Relaxed surfaces of Bi8Se9 (R-3m)

Miller indices refer to the conventional cell with roughly a = 4.2 Å, c = 102.7 Å. A slab's termination, or an adsorbate's site, needn't be the most stable one. Unless it was free, the lattice is the bulk crystal's, which may come from another functional.

A (0001) slab (8 Bi and 9 Se atoms), relaxed in r2SCAN+rVV10 with the first 11 atoms held:
17
Lattice="4.1903 0 0 -2.0951 3.6289 0 0 0 44.9705" pbc="T T F"
Bi 0 0 12.554
Se 2.095 1.21 14.109
Bi 0 2.419 16.783
Bi 0 0 18.552
Se 2.095 1.21 21.226
Bi 0 2.419 22.781
Se 0 0 24.66
Bi 2.095 1.21 26.586
Se 0 2.419 28.105
Se 0 0 30.862
Bi 2.095 1.21 32.39
Se 0 0 7.234
Bi 2.095 1.21 8.748
Se 0 2.419 10.674
Se 0 2.419 34.297
Bi 0 0 36.217
Se 2.095 1.21 37.739

A (0 1 -1 17) slab (32 Bi and 36 Se atoms), relaxed in r2SCAN+rVV10 with the first 34 atoms held:
68
Lattice="4.1903 0 0 2.0951 39.1099 0 0 0 24.3758" pbc="T T F"
Se 2.095 22.247 10.317
Se 4.19 10.871 10.395
Bi 4.19 20.288 10.528
Se 4.19 38.604 10.473
Se 4.19 6.673 10.645
Bi 2.095 8.934 10.62
Bi 4.19 15.78 10.585
Se 2.095 18.054 10.569
Bi 2.095 27.298 10.595
Bi 2.095 4.412 10.669
Bi 4.19 25.158 10.694
Se 4.19 34.402 10.72
Bi 2.095 36.676 10.704
Se 2.095 13.852 10.816
Bi 2.095 32.168 10.761
Se 4.19 2.475 10.894
Se 4.19 30.209 10.972
Se 4.19 20.339 13.404
Se 2.095 8.962 13.482
Bi 2.095 18.38 13.615
Se 2.095 36.696 13.56
Se 2.095 4.765 13.731
Bi 4.19 7.026 13.707
Bi 2.095 13.872 13.672
Se 4.19 16.146 13.656
Bi 4.19 25.39 13.682
Bi 4.19 2.504 13.756
Bi 2.095 23.25 13.781
Bi 4.19 30.26 13.848
Se 2.095 32.494 13.807
Bi 4.19 34.768 13.79
Se 4.19 11.944 13.902
Se 2.095 0.567 13.981
Se 2.095 28.301 14.059
Se 2.095 12.778 7.411
Se 4.19 24.217 7.354
Se 4.19 1.439 7.513
Bi 2.095 22.429 7.534
Bi 4.19 11.035 7.611
Bi 2.095 27.395 7.577
Se 2.095 8.507 7.659
Bi 2.095 17.838 7.679
Se 4.19 19.967 7.673
Se 2.095 36.307 7.727
Bi 4.19 38.807 7.688
Se 4.19 15.847 7.836
Bi 4.19 6.493 7.863
Bi 4.19 34.309 7.879
Se 2.095 4.423 7.964
Bi 4.19 29.512 7.973
Se 2.095 32.239 7.989
Se 4.19 7.015 16.411
Se 2.095 18.309 16.387
Bi 4.19 21.036 16.403
Bi 2.095 4.945 16.513
Bi 4.19 16.239 16.497
Se 4.19 34.701 16.54
Se 2.095 14.241 16.649
Se 4.19 2.931 16.717
Bi 4.19 11.741 16.688
Se 4.19 30.581 16.702
Bi 2.095 32.71 16.697
Bi 2.095 0.403 16.764
Bi 2.095 23.153 16.799
Bi 2.095 28.119 16.842
Se 2.095 9.999 16.863
Se 4.19 26.331 17.022
Se 2.095 37.77 16.965

A (0001) slab (8 Bi and 9 Se atoms), relaxed in r2SCAN+rVV10 with the first 12 atoms held:
17
Lattice="4.1903 0 0 -2.0951 3.6289 0 0 0 45.0529" pbc="T T F"
Se 0 2.419 11.673
Bi 0 0 13.228
Se 2.095 1.21 15.107
Bi 0 2.419 17.033
Se 0 0 18.552
Se 2.095 1.21 21.309
Bi 0 2.419 22.837
Se 0 0 24.748
Bi 2.095 1.21 26.659
Se 0 2.419 28.187
Se 0 0 30.944
Bi 2.095 1.21 32.463
Bi 0 0 7.187
Bi 2.095 1.21 8.96
Se 0 2.419 34.374
Bi 0 0 36.294
Se 2.095 1.21 37.817

A (0 1 -1 11) slab (32 Bi and 36 Se atoms), relaxed in r2SCAN+rVV10 with the first 28 atoms held:
68
Lattice="4.1903 0 0 2.0951 35.8297 0 0 0 28.5434" pbc="T T F"
Se 4.19 23.701 11.568
Bi 4.19 4.74 11.802
Se 2.095 1.808 11.932
Bi 2.095 21.477 11.982
Se 4.19 19.609 12.537
Bi 2.095 35.744 12.477
Se 2.095 16.6 12.637
Se 4.19 33.551 12.903
Bi 4.19 14.74 13.196
Bi 2.095 31.314 13.31
Se 2.095 12.503 13.604
Se 4.19 29.454 13.869
Bi 4.19 10.309 14.029
Se 2.095 26.445 13.969
Bi 4.19 24.577 14.524
Se 2.095 8.416 14.575
Bi 4.19 5.484 14.705
Se 2.095 22.353 14.938
Bi 2.095 3.393 15.171
Se 4.19 0.46 15.301
Bi 4.19 20.13 15.351
Bi 4.19 34.397 15.846
Se 2.095 18.261 15.907
Se 4.19 15.252 16.006
Se 2.095 32.203 16.272
Bi 2.095 13.393 16.565
Bi 4.19 29.966 16.68
Se 4.19 11.155 16.973
Se 2.095 29.272 7.366
Bi 4.19 27.587 7.849
Se 2.095 25.074 8.293
Bi 4.19 9.074 8.421
Bi 2.095 6.937 8.52
Se 4.19 3.246 8.687
Bi 4.19 23.085 8.87
Bi 2.095 1.521 9.161
Se 2.095 21.068 9.294
Se 4.19 18.012 9.37
Se 2.095 34.925 9.715
Bi 2.095 16.334 9.856
Bi 4.19 32.835 10.081
Se 4.19 13.844 10.293
Se 4.19 27.889 10.622
Se 2.095 30.9 10.608
Bi 2.095 11.934 10.768
Bi 2.095 26.018 11.082
Se 4.19 9.819 11.163
Bi 2.095 6.904 11.545
Se 2.095 28.079 17.123
Se 4.19 25.055 17.168
Bi 2.095 8.932 17.539
Bi 2.095 23.033 17.653
Se 4.19 7.003 17.968
Bi 4.19 1.662 18.14
Bi 2.095 3.814 18.193
Se 4.19 21.08 18.185
Se 4.19 34.758 18.606
Bi 2.095 18.59 18.673
Bi 2.095 32.743 19.06
Se 4.19 16.905 19.164
Se 2.095 13.809 19.275
Se 4.19 30.767 19.547
Bi 4.19 11.882 19.78
Bi 2.095 28.275 19.904
Se 2.095 9.786 20.245
Se 4.19 26.583 20.368
Bi 4.19 7.32 20.738
Se 2.095 5.613 21.196
